Relaxed structures from a DFT study of the perfect 60° dislocation in InAs (F-43m)

They can include metastable forms and reference structures, such as a clean host or a free molecule. Learned potentials proposed many of the starting structures, and made any amorphous part.

A clean dipole's atoms and cell (144 As and 144 In atoms), relaxed in r2SCAN:
288
Lattice="20.2313 -21.2688 -1.1312 24.1008 21.2688 1.1312 0 0 8.6403" pbc="T T T"
As 20.369 -19.951 0.03
As 15.766 -16.407 0.219
As 23.154 -16.407 0.219
In 18.268 -15.498 0.233
In 25.656 -15.498 0.233
As 18.551 -12.862 0.408
As 25.94 -12.862 0.408
In 13.665 -11.953 0.421
In 21.053 -11.954 0.421
In 28.442 -11.954 0.421
As 13.948 -9.317 0.596
As 21.337 -9.318 0.596
As 28.726 -9.318 0.596
In 9.062 -8.408 0.61
In 16.45 -8.408 0.61
In 23.839 -8.409 0.61
In 31.228 -8.409 0.61
As 9.345 -5.772 0.784
As 16.733 -5.772 0.784
As 24.122 -5.773 0.784
As 31.511 -5.773 0.784
In 11.847 -4.863 0.798
In 19.235 -4.863 0.798
In 26.624 -4.864 0.798
In 34.013 -4.864 0.798
As 4.741 -2.227 0.973
As 12.13 -2.227 0.973
As 19.518 -2.227 0.973
As 26.908 -2.228 0.973
As 34.296 -2.228 0.973
As 41.684 -2.227 0.973
In 7.243 -1.318 0.987
In 14.632 -1.318 0.987
In 22.021 -1.319 0.987
In 29.41 -1.319 0.987
In 36.798 -1.319 0.987
As 7.527 1.318 1.162
As 14.915 1.318 1.162
As 22.304 1.317 1.162
As 29.693 1.317 1.162
As 37.081 1.317 1.162
In 2.639 2.226 1.175
In 10.029 2.226 1.176
In 17.417 2.226 1.175
In 24.806 2.226 1.175
In 32.195 2.226 1.175
In 39.583 2.226 1.175
As 10.312 4.862 1.35
As 17.7 4.862 1.351
As 25.089 4.862 1.35
As 32.478 4.862 1.35
In 12.814 5.771 1.364
In 20.202 5.771 1.364
In 27.591 5.771 1.364
In 34.98 5.771 1.364
As 13.097 8.407 1.539
As 20.486 8.407 1.539
As 27.875 8.407 1.539
As 35.264 8.407 1.539
In 15.599 9.316 1.552
In 22.988 9.316 1.552
In 30.377 9.316 1.552
As 15.882 11.951 1.727
As 23.271 11.952 1.727
As 30.66 11.952 1.727
In 18.384 12.861 1.741
In 25.773 12.861 1.741
As 18.667 15.497 1.916
As 26.056 15.497 1.915
In 21.169 16.406 1.929
In 28.558 16.406 1.929
In 23.955 19.951 2.118
In 19.176 -19.043 2.204
As 19.46 -16.407 2.379
In 21.962 -15.498 2.393
As 14.857 -12.862 2.568
As 22.246 -12.863 2.568
As 29.635 -12.862 2.568
In 17.359 -11.953 2.581
In 24.748 -11.954 2.581
As 10.254 -9.317 2.756
As 17.642 -9.317 2.756
As 25.031 -9.318 2.756
As 32.42 -9.318 2.756
In 12.756 -8.408 2.77
In 20.144 -8.409 2.77
In 27.533 -8.409 2.77
As 5.65 -5.772 2.945
As 13.039 -5.772 2.945
As 20.427 -5.772 2.944
As 27.817 -5.773 2.944
As 35.205 -5.773 2.945
In 8.152 -4.863 2.958
In 15.541 -4.863 2.958
In 22.929 -4.864 2.958
In 30.319 -4.864 2.958
In 37.706 -4.863 2.958
As 8.436 -2.227 3.133
As 15.824 -2.227 3.133
As 23.213 -2.228 3.133
As 30.602 -2.228 3.133
As 37.99 -2.228 3.133
In 3.549 -1.318 3.147
In 10.938 -1.318 3.147
In 18.326 -1.318 3.147
In 25.715 -1.319 3.146
In 33.104 -1.319 3.147
In 40.492 -1.319 3.147
As 3.832 1.318 3.322
As 11.222 1.317 3.322
As 18.609 1.317 3.322
As 25.998 1.317 3.322
As 33.387 1.317 3.322
As 40.775 1.317 3.322
In 6.334 2.226 3.336
In 13.723 2.226 3.336
In 21.111 2.226 3.336
In 28.5 2.226 3.336
In 35.889 2.226 3.336
As 6.618 4.862 3.51
As 14.006 4.862 3.511
As 21.394 4.862 3.511
As 28.784 4.862 3.51
As 36.172 4.862 3.51
In 9.12 5.771 3.524
In 16.508 5.771 3.524
In 23.896 5.771 3.524
In 31.286 5.771 3.524
In 38.674 5.771 3.524
As 16.791 8.407 3.699
As 24.18 8.407 3.699
As 31.569 8.407 3.699
In 11.905 9.315 3.713
In 19.293 9.316 3.713
In 26.682 9.316 3.713
In 34.071 9.316 3.713
As 19.576 11.952 3.887
As 26.965 11.952 3.887
In 14.69 12.86 3.901
In 22.078 12.861 3.901
In 29.467 12.861 3.901
As 22.362 15.497 4.076
In 24.863 16.406 4.089
As 25.148 19.042 4.264
As 20.369 -19.951 4.351
As 15.766 -16.407 4.539
As 23.154 -16.407 4.539
In 18.268 -15.498 4.553
In 25.656 -15.498 4.553
As 18.551 -12.862 4.728
As 25.94 -12.862 4.728
In 13.665 -11.953 4.741
In 21.053 -11.954 4.741
In 28.442 -11.954 4.742
As 13.948 -9.317 4.916
As 21.337 -9.318 4.916
As 28.726 -9.318 4.916
In 9.061 -8.408 4.93
In 16.45 -8.408 4.93
In 23.839 -8.409 4.93
In 31.228 -8.409 4.93
As 9.345 -5.772 5.104
As 16.733 -5.772 5.104
As 24.122 -5.773 5.104
As 31.511 -5.773 5.105
In 11.847 -4.863 5.118
In 19.235 -4.863 5.118
In 26.624 -4.864 5.118
In 34.012 -4.864 5.118
As 4.741 -2.227 5.293
As 12.13 -2.227 5.293
As 19.519 -2.227 5.293
As 26.908 -2.228 5.293
As 34.296 -2.228 5.293
As 41.684 -2.227 5.293
In 7.243 -1.318 5.307
In 14.632 -1.319 5.307
In 22.021 -1.319 5.307
In 29.41 -1.319 5.307
In 36.798 -1.319 5.307
As 7.527 1.318 5.482
As 14.915 1.317 5.482
As 22.304 1.317 5.482
As 29.693 1.317 5.482
As 37.081 1.317 5.482
In 2.64 2.226 5.496
In 10.029 2.226 5.495
In 17.416 2.226 5.496
In 24.806 2.226 5.496
In 32.195 2.226 5.495
In 39.583 2.226 5.495
As 10.312 4.862 5.67
As 17.7 4.862 5.671
As 25.089 4.862 5.67
As 32.478 4.862 5.67
In 12.814 5.771 5.685
In 20.202 5.771 5.684
In 27.591 5.771 5.684
In 34.98 5.771 5.684
As 13.098 8.406 5.859
As 20.485 8.407 5.859
As 27.875 8.407 5.859
As 35.264 8.407 5.859
In 15.599 9.315 5.872
In 22.987 9.316 5.873
In 30.377 9.316 5.873
As 15.882 11.951 6.047
As 23.271 11.952 6.047
As 30.66 11.952 6.047
In 18.384 12.861 6.061
In 25.773 12.861 6.061
As 18.668 15.497 6.236
As 26.056 15.497 6.236
In 21.169 16.406 6.249
In 28.558 16.406 6.249
In 23.955 19.95 6.438
In 19.176 -19.042 6.524
As 19.46 -16.407 6.699
In 21.962 -15.498 6.713
As 14.857 -12.862 6.888
As 22.246 -12.862 6.888
As 29.635 -12.863 6.888
In 17.359 -11.953 6.902
In 24.748 -11.954 6.902
As 10.254 -9.317 7.076
As 17.642 -9.317 7.076
As 25.031 -9.318 7.076
As 32.42 -9.318 7.076
In 12.756 -8.408 7.09
In 20.144 -8.409 7.09
In 27.533 -8.409 7.09
As 5.65 -5.772 7.265
As 13.039 -5.772 7.265
As 20.427 -5.773 7.265
As 27.817 -5.773 7.265
As 35.205 -5.772 7.265
In 8.152 -4.863 7.278
In 15.541 -4.863 7.278
In 22.929 -4.864 7.278
In 30.319 -4.864 7.278
In 37.706 -4.863 7.278
As 8.436 -2.227 7.453
As 15.824 -2.227 7.453
As 23.213 -2.228 7.453
As 30.602 -2.228 7.453
As 37.99 -2.228 7.453
In 3.548 -1.318 7.467
In 10.938 -1.318 7.467
In 18.326 -1.318 7.467
In 25.715 -1.319 7.467
In 33.104 -1.319 7.467
In 40.492 -1.318 7.467
As 3.832 1.318 7.642
As 11.221 1.318 7.642
As 18.609 1.318 7.642
As 25.998 1.317 7.642
As 33.387 1.317 7.642
As 40.775 1.317 7.642
In 6.334 2.226 7.656
In 13.723 2.226 7.656
In 21.111 2.226 7.656
In 28.5 2.226 7.655
In 35.889 2.226 7.656
As 6.618 4.862 7.831
As 14.006 4.862 7.831
As 21.395 4.862 7.831
As 28.784 4.862 7.831
As 36.172 4.862 7.831
In 9.12 5.77 7.844
In 16.508 5.771 7.844
In 23.897 5.771 7.844
In 31.286 5.771 7.844
In 38.674 5.771 7.844
As 16.791 8.407 8.019
As 24.18 8.407 8.019
As 31.569 8.407 8.019
In 11.905 9.315 8.033
In 19.293 9.316 8.033
In 26.682 9.316 8.033
In 34.071 9.316 8.033
As 19.576 11.952 8.207
As 26.965 11.952 8.207
In 14.69 12.86 8.221
In 22.078 12.861 8.221
In 29.468 12.861 8.221
As 22.362 15.497 8.396
In 24.864 16.406 8.409
As 25.147 19.042 8.584

A clean dipole's atoms and cell (144 As and 144 In atoms), relaxed in r2SCAN:
288
Lattice="20.3737 -21.1111 -1.0174 24.6018 21.1111 0.6498 0 0 8.6403" pbc="T T T"
As 28.872 1.392 -0.082
In 31.492 1.702 -0.135
As 21.493 -19.811 0.028
As 19.27 -2.185 -0.012
As 26.604 -2.25 0.015
In 21.715 -1.293 -0.026
As 24.567 -16.259 0.135
In 19.6 -15.356 0.143
As 24.625 -5.718 0.139
In 19.583 -4.808 0.129
In 28.98 -1.227 0.081
As 17.096 -16.248 0.193
As 19.718 -12.716 0.211
In 22.222 -11.845 0.193
As 22.223 -9.202 0.196
In 24.735 -8.364 0.211
In 17.237 -8.312 0.247
As 17.119 -5.689 0.202
In 27.131 -4.852 0.175
As 27.274 -12.785 0.251
In 14.79 -11.767 0.308
As 29.861 -9.233 0.309
As 32.428 -5.482 0.296
As 11.663 -2.349 0.253
As 12.32 -12.63 0.404
In 29.829 -11.957 0.38
As 14.751 -9.146 0.362
In 32.358 -8.23 0.379
In 9.809 -8.428 0.502
In 12.191 -4.923 0.481
In 35.049 -4.722 0.474
As 9.763 -5.83 0.602
As 35.498 -2.075 0.551
In 38.09 -1.274 0.597
In 5.014 -4.833 0.704
As 38.765 1.32 0.742
In 41.283 2.243 0.713
As 5.322 -2.222 0.809
In 7.783 -1.26 0.771
In 34.073 2.606 0.818
As 8.746 1.165 0.932
In 3.656 2.241 1.036
In 36.895 5.877 0.951
As 34.403 5.162 1.088
In 6.8 5.647 1.214
In 31.947 9.292 1.182
In 29.754 5.546 1.27
As 29.573 8.213 1.323
As 31.927 11.894 1.27
In 27.087 12.683 1.39
As 14.475 8.255 1.523
In 24.606 9.217 1.518
As 17.033 11.86 1.512
As 24.585 11.855 1.492
In 19.564 12.719 1.534
As 27.161 15.33 1.451
As 19.705 15.374 1.55
In 22.232 16.257 1.542
As 11.999 4.413 1.573
As 27.245 4.847 1.633
In 14.499 5.534 1.641
As 22.114 8.353 1.581
In 16.995 9.182 1.568
As 22.59 18.891 1.618
In 25.103 19.813 1.594
As 19.757 4.847 1.714
In 22.248 5.714 1.69
In 20.139 2.222 1.939
As 15.431 -2.19 2.021
As 17.682 1.338 1.956
As 25.15 1.326 2.004
In 12.352 1.655 2.029
In 27.601 2.26 2.042
In 17.903 -1.298 2.066
In 20.334 -18.869 2.189
As 22.95 -2.213 2.151
In 25.391 -1.303 2.161
As 32.033 -0.108 2.151
As 20.804 -16.25 2.298
In 23.339 -15.347 2.288
As 20.842 -5.691 2.301
In 15.865 -4.772 2.341
In 23.332 -4.839 2.288
As 30.403 -1.937 2.267
In 15.944 -15.296 2.363
As 23.479 -12.701 2.354
In 26.02 -11.866 2.397
In 18.499 -11.826 2.381
As 18.481 -9.195 2.397
As 26.047 -9.198 2.381
In 20.967 -8.327 2.358
In 28.578 -8.316 2.449
As 28.538 -5.611 2.358
In 31.068 -4.614 2.421
As 16.007 -12.671 2.45
In 11.08 -0.928 2.46
As 33.61 -9.199 2.559
In 13.518 -8.305 2.55
As 13.437 -5.684 2.63
As 36.282 -5.664 2.642
As 11.059 -9.204 2.656
In 38.851 -4.834 2.693
In 34.518 -0.905 2.714
In 8.627 -4.876 2.771
As 39.258 -2.199 2.76
In 41.796 -1.294 2.765
As 6.159 -5.738 2.86
As 8.8 -2.281 2.937
As 42.414 1.305 2.871
In 37.736 2.378 2.912
In 4.206 -1.278 3.001
As 35.208 1.619 2.958
In 7.503 2.066 3.046
As 38.062 4.963 3.092
As 4.867 1.297 3.156
In 35.676 9.296 3.23
In 33.127 5.9 3.273
As 33.183 8.505 3.331
As 30.916 4.521 3.424
As 8.027 4.699 3.396
In 30.725 12.758 3.443
In 28.351 9.125 3.501
As 28.292 11.776 3.543
In 10.679 5.422 3.641
As 10.704 8.172 3.584
In 25.98 16.248 3.628
As 25.848 8.341 3.677
As 18.334 8.386 3.74
In 13.199 9.187 3.658
In 20.848 9.229 3.735
As 20.842 11.874 3.693
In 23.351 12.736 3.658
In 15.777 12.769 3.664
As 23.469 15.378 3.688
As 26.309 18.883 3.719
As 15.957 4.865 3.829
In 25.985 5.711 3.785
As 23.516 4.826 3.867
In 18.462 5.745 3.85
As 14.026 1.34 4.138
As 21.397 1.334 4.133
In 23.864 2.209 4.134
In 16.435 2.264 4.094
As 28.876 1.394 4.239
In 31.494 1.713 4.189
As 21.509 -19.807 4.328
As 26.615 -2.25 4.342
As 19.194 -2.18 4.257
In 14.431 -1.261 4.284
In 21.657 -1.3 4.266
As 24.562 -16.251 4.441
In 19.569 -4.796 4.448
In 28.989 -1.226 4.406
As 17.092 -16.243 4.515
In 19.6 -15.356 4.468
As 19.718 -12.717 4.537
In 22.223 -11.848 4.519
As 22.225 -9.206 4.521
In 24.737 -8.368 4.536
As 17.106 -5.681 4.5
As 24.628 -5.722 4.463
In 27.133 -4.854 4.496
As 27.272 -12.772 4.564
In 14.798 -11.788 4.629
As 29.861 -9.238 4.629
In 17.235 -8.306 4.553
As 32.427 -5.484 4.615
As 12.323 -12.637 4.718
In 29.831 -11.966 4.705
As 14.762 -9.171 4.687
In 32.357 -8.234 4.699
As 12.022 -2.078 4.659
In 9.834 -8.374 4.837
In 12.182 -4.698 4.758
In 35.047 -4.722 4.795
As 9.813 -5.764 4.901
As 35.492 -2.074 4.873
In 7.449 -1.301 4.879
In 38.083 -1.274 4.924
In 41.278 2.248 5.041
In 4.983 -4.936 5.057
As 38.761 1.321 5.067
In 34.066 2.603 5.136
As 5.127 -2.319 5.244
As 8.416 1.024 5.33
In 3.673 2.249 5.302
In 36.897 5.872 5.267
As 34.406 5.157 5.406
In 6.783 5.666 5.532
In 31.955 9.32 5.508
In 29.758 5.555 5.591
As 29.585 8.225 5.646
As 31.95 11.928 5.588
In 27.067 12.658 5.721
As 14.491 8.303 5.846
In 24.598 9.207 5.841
As 24.567 11.842 5.816
As 17.042 11.876 5.833
As 27.118 15.299 5.79
As 12.036 4.557 5.886
As 22.107 8.349 5.902
In 17.013 9.203 5.89
In 19.573 12.728 5.853
As 19.714 15.381 5.866
In 22.242 16.262 5.853
As 22.612 18.894 5.922
In 25.132 19.817 5.883
As 19.752 4.854 6.037
As 27.249 4.852 5.953
In 14.543 5.603 5.959
In 22.245 5.712 6.013
In 10.746 -0.185 6.147
As 17.67 1.339 6.29
As 25.152 1.327 6.32
In 12.603 1.923 6.295
In 20.125 2.231 6.274
As 15.622 -2.229 6.441
As 22.924 -2.207 6.45
In 27.603 2.264 6.36
In 20.358 -18.878 6.505
In 18.038 -1.28 6.459
In 25.373 -1.303 6.47
As 32.032 -0.115 6.467
As 20.809 -16.257 6.618
In 23.345 -15.365 6.613
As 20.84 -5.688 6.611
In 23.329 -4.83 6.604
As 30.404 -1.943 6.591
In 15.943 -15.295 6.689
As 23.482 -12.715 6.676
In 26.022 -11.876 6.722
In 18.495 -11.815 6.7
As 18.472 -9.183 6.715
As 26.049 -9.206 6.705
In 20.962 -8.324 6.675
As 28.538 -5.614 6.679
In 15.873 -4.833 6.678
In 31.068 -4.619 6.742
As 16.006 -12.671 6.78
In 13.515 -8.288 6.846
In 28.578 -8.318 6.768
As 33.609 -9.198 6.881
As 13.406 -5.669 6.885
As 11.066 -9.219 6.971
As 36.286 -5.662 6.961
In 38.857 -4.832 7.012
In 34.513 -0.906 7.038
In 8.777 -4.757 7.085
As 39.274 -2.198 7.076
In 41.818 -1.296 7.076
As 6.279 -5.655 7.192
As 42.431 1.303 7.186
In 37.73 2.383 7.235
As 35.204 1.619 7.278
In 4.089 -1.226 7.4
As 38.059 4.968 7.415
As 4.77 1.331 7.481
In 35.679 9.283 7.545
As 9.544 -2.175 7.567
In 7.378 2.061 7.56
In 33.128 5.892 7.588
As 33.185 8.496 7.646
As 30.916 4.513 7.744
As 8.009 4.701 7.687
In 28.368 9.156 7.82
In 30.775 12.821 7.767
As 10.701 8.16 7.912
As 28.336 11.815 7.86
In 10.665 5.397 8.002
As 25.865 8.36 7.996
In 13.192 9.186 7.988
As 20.83 11.859 8.016
In 23.337 12.726 7.983
In 15.777 12.771 7.985
As 23.444 15.369 8.012
In 25.947 16.243 7.961
In 25.997 5.728 8.105
As 18.319 8.358 8.063
In 20.833 9.212 8.058
As 26.235 18.882 8.056
As 15.927 4.809 8.153
As 23.529 4.839 8.186
In 18.434 5.71 8.177
In 14.136 -1.327 8.404
As 21.42 1.337 8.446
In 16.366 2.192 8.432
As 13.911 1.287 8.513
In 23.881 2.222 8.453

A clean dipole's atoms and cell (144 As and 144 In atoms), relaxed in r2SCAN:
288
Lattice="20.3704 -21.2496 -0.9292 24.423 21.2496 0.651 0 0 8.6403" pbc="T T T"
As 19.273 -0.461 -0.081
As 26.692 -0.486 -0.13
As 24.785 -3.979 0.133
In 19.758 -3.079 0.138
In 27.283 -3.095 0.148
As 22.265 -18.151 0.238
In 24.814 -17.247 0.24
As 17.33 -4.015 0.226
In 17.393 -17.282 0.286
As 24.979 -14.587 0.304
In 20.017 -13.706 0.316
In 27.51 -13.725 0.347
As 20.055 -11.057 0.336
As 27.573 -11.046 0.34
In 22.538 -10.158 0.308
As 22.474 -7.507 0.263
As 30.11 -7.446 0.337
In 17.505 -6.65 0.322
In 24.965 -6.631 0.259
As 32.686 -3.703 0.307
In 12.462 -3.365 0.267
As 17.544 -14.639 0.359
In 15.145 -10.236 0.445
In 30.092 -10.149 0.41
In 32.62 -6.445 0.406
As 12.668 -11.085 0.548
As 15.08 -7.622 0.468
In 10.165 -6.834 0.641
In 35.391 -2.99 0.635
As 7.667 -7.58 0.748
As 10.093 -4.251 0.784
As 43.591 -0.49 0.815
In 38.739 0.451 0.849
In 5.52 -3.037 0.898
As 36.176 -0.42 0.943
As 6.114 -0.438 1.036
As 39.327 3.053 1.007
In 1.339 0.482 1.068
In 37.112 7.559 1.132
In 8.681 0.394 1.159
As 9.501 2.988 1.234
In 34.612 4.211 1.186
As 34.612 6.805 1.234
As 32.184 3.268 1.27
In 32.102 11.065 1.331
In 29.673 7.607 1.403
As 29.625 10.221 1.425
In 12.172 3.742 1.532
As 12.176 6.474 1.458
As 27.241 6.65 1.53
In 14.681 7.459 1.532
As 14.701 10.165 1.452
In 17.221 11.047 1.531
In 24.723 11.067 1.523
As 17.302 13.72 1.529
In 27.259 14.647 1.507
In 27.386 4.016 1.593
As 19.794 6.619 1.605
In 22.282 7.51 1.594
As 22.24 10.159 1.556
As 24.784 13.712 1.554
In 19.834 14.585 1.571
As 20.065 17.236 1.635
As 27.454 17.285 1.591
In 22.609 18.155 1.637
As 17.467 3.07 1.701
As 24.965 3.063 1.708
In 19.961 3.966 1.714
As 22.996 -0.476 2.041
As 30.376 -0.441 1.987
In 17.891 0.443 2.002
In 25.435 0.45 2.003
As 15.43 -0.516 2.067
As 21.021 -3.985 2.31
As 28.659 -3.94 2.345
In 16.043 -3.119 2.345
In 23.488 -3.096 2.277
In 32.549 0.893 2.342
As 18.559 -18.196 2.44
In 21.063 -17.245 2.403
As 26.262 -7.497 2.432
In 21.216 -6.628 2.423
In 31.186 -3.005 2.404
As 21.237 -14.595 2.47
In 16.367 -13.74 2.537
In 23.738 -13.692 2.461
As 23.791 -11.037 2.47
In 18.833 -10.169 2.504
In 26.299 -10.161 2.488
As 18.753 -7.529 2.479
In 28.771 -6.608 2.476
As 13.643 -4.071 2.525
As 16.384 -11.119 2.576
As 31.335 -11.098 2.591
As 33.873 -7.418 2.592
In 13.807 -6.695 2.592
In 11.436 -10.248 2.725
As 11.383 -7.649 2.793
In 36.428 -6.611 2.755
As 36.622 -3.942 2.802
In 6.514 -6.638 2.925
In 39.224 -3.099 2.87
As 6.632 -4.016 3.026
In 9.091 -3.108 2.963
As 39.877 -0.502 2.999
In 42.42 0.441 2.977
As 10.038 -0.677 3.064
In 35.192 0.723 3.147
As 2.484 -0.443 3.232
In 38.243 4.055 3.181
In 5.039 0.483 3.252
As 5.665 3.096 3.331
As 35.765 3.281 3.322
As 38.308 6.669 3.276
In 8.274 3.935 3.395
In 30.975 4.184 3.437
In 33.393 7.641 3.408
As 8.377 6.612 3.452
As 30.925 6.782 3.548
As 33.35 10.241 3.475
In 10.923 7.444 3.589
In 13.454 11.119 3.593
In 28.414 11.111 3.596
As 28.456 13.739 3.65
As 13.61 2.874 3.728
As 15.995 6.59 3.711
In 26.004 7.541 3.693
As 18.484 10.155 3.698
As 25.954 10.181 3.677
In 20.99 11.041 3.715
As 21.067 13.694 3.73
In 23.568 14.603 3.721
As 28.626 3.116 3.759
In 16.09 3.913 3.819
As 23.543 6.625 3.757
In 18.503 7.491 3.751
As 23.793 17.247 3.791
In 26.294 18.204 3.761
As 21.253 3.075 3.898
In 23.715 3.982 3.853
In 21.689 0.449 4.149
In 29.098 0.52 4.105
As 19.233 -0.459 4.182
As 26.699 -0.486 4.199
In 14.194 0.249 4.291
In 19.732 -3.076 4.439
As 17.297 -3.999 4.521
As 24.792 -3.981 4.462
In 27.288 -3.096 4.471
As 22.261 -18.15 4.557
In 17.394 -17.284 4.614
In 24.807 -17.231 4.555
As 24.975 -14.575 4.622
In 20.019 -13.709 4.638
In 22.54 -10.162 4.632
As 22.477 -7.511 4.59
In 17.499 -6.637 4.631
In 24.967 -6.634 4.583
As 32.686 -3.702 4.625
As 17.545 -14.641 4.693
In 27.506 -13.712 4.673
As 20.057 -11.061 4.662
As 27.571 -11.037 4.66
In 15.145 -10.238 4.724
In 30.092 -10.146 4.733
As 15.078 -7.623 4.701
As 30.11 -7.443 4.657
In 32.621 -6.444 4.726
In 12.536 -3.318 4.799
As 12.669 -11.087 4.869
In 10.145 -6.817 4.966
In 35.392 -2.99 4.955
As 7.656 -7.585 5.073
As 10.119 -4.237 5.077
As 43.57 -0.488 5.133
In 5.523 -3.024 5.186
As 11.983 -0.793 5.24
In 8.942 0.326 5.216
In 38.744 0.45 5.169
As 36.18 -0.42 5.263
As 39.328 3.054 5.328
As 6.262 -0.468 5.368
In 1.307 0.485 5.389
In 34.612 4.211 5.505
In 37.113 7.557 5.451
As 9.538 2.964 5.551
As 32.184 3.27 5.59
As 34.612 6.805 5.553
In 32.1 11.061 5.649
In 29.67 7.604 5.722
As 29.623 10.219 5.744
In 12.184 3.741 5.789
As 12.185 6.474 5.77
As 27.239 6.647 5.85
In 14.683 7.465 5.845
As 14.702 10.169 5.771
In 17.223 11.047 5.85
In 24.725 11.07 5.842
As 17.302 13.72 5.849
In 27.266 14.647 5.82
In 27.385 4.013 5.913
As 19.797 6.631 5.924
In 22.286 7.515 5.912
As 22.243 10.164 5.875
As 24.788 13.715 5.872
In 19.833 14.584 5.892
As 27.461 17.284 5.902
As 17.474 3.067 6.014
As 24.963 3.061 6.029
In 19.958 3.982 6.032
As 20.062 17.236 5.957
In 22.604 18.154 5.959
As 30.381 -0.441 6.308
In 25.411 0.445 6.316
As 22.963 -0.473 6.351
In 18.036 0.461 6.36
As 15.632 -0.505 6.455
As 21.001 -3.979 6.618
In 23.471 -3.091 6.591
In 21.065 -17.246 6.725
In 21.205 -6.623 6.739
As 28.662 -3.939 6.668
In 16.094 -3.115 6.703
In 31.189 -3.006 6.725
In 32.552 0.896 6.663
As 18.563 -18.203 6.762
As 21.238 -14.596 6.793
In 23.739 -13.696 6.787
As 23.795 -11.04 6.794
In 18.822 -10.165 6.821
In 26.3 -10.161 6.813
As 18.74 -7.524 6.793
As 26.265 -7.497 6.755
In 28.773 -6.607 6.798
In 16.358 -13.708 6.856
As 16.36 -11.079 6.896
As 31.335 -11.107 6.911
As 33.871 -7.42 6.912
In 13.878 -6.882 6.912
As 13.798 -4.3 6.862
In 11.423 -10.256 7.043
As 11.391 -7.659 7.099
In 36.426 -6.613 7.075
As 36.62 -3.943 7.123
In 6.485 -6.67 7.249
In 39.221 -3.1 7.192
As 6.542 -4.049 7.344
In 9.025 -3.293 7.273
As 39.877 -0.503 7.323
In 42.421 0.437 7.307
As 2.485 -0.444 7.529
In 5.036 0.493 7.489
In 35.195 0.726 7.466
In 38.245 4.058 7.501
As 9.607 -0.707 7.583
As 5.659 3.1 7.638
As 35.766 3.284 7.642
As 38.308 6.674 7.597
As 12.043 -0.968 7.743
In 8.267 3.915 7.693
In 33.39 7.634 7.728
In 30.973 4.181 7.757
As 8.377 6.598 7.761
As 33.341 10.233 7.795
As 30.921 6.779 7.868
In 10.921 7.43 7.903
In 13.452 11.116 7.914
In 28.407 11.097 7.917
As 16.003 6.613 8.03
In 26.002 7.537 8.013
As 18.489 10.164 8.019
As 25.947 10.174 7.997
In 20.995 11.045 8.035
As 21.071 13.697 8.05
As 28.431 13.722 7.974
In 23.573 14.605 8.04
As 13.609 3.015 8.056
As 28.624 3.114 8.08
In 16.14 3.946 8.14
As 23.54 6.625 8.078
In 18.512 7.502 8.074
As 23.801 17.25 8.109
In 26.307 18.202 8.075
As 21.252 3.075 8.215
In 23.713 3.983 8.173
In 29.093 0.518 8.419
In 14.191 0.451 8.488
In 21.718 0.456 8.502
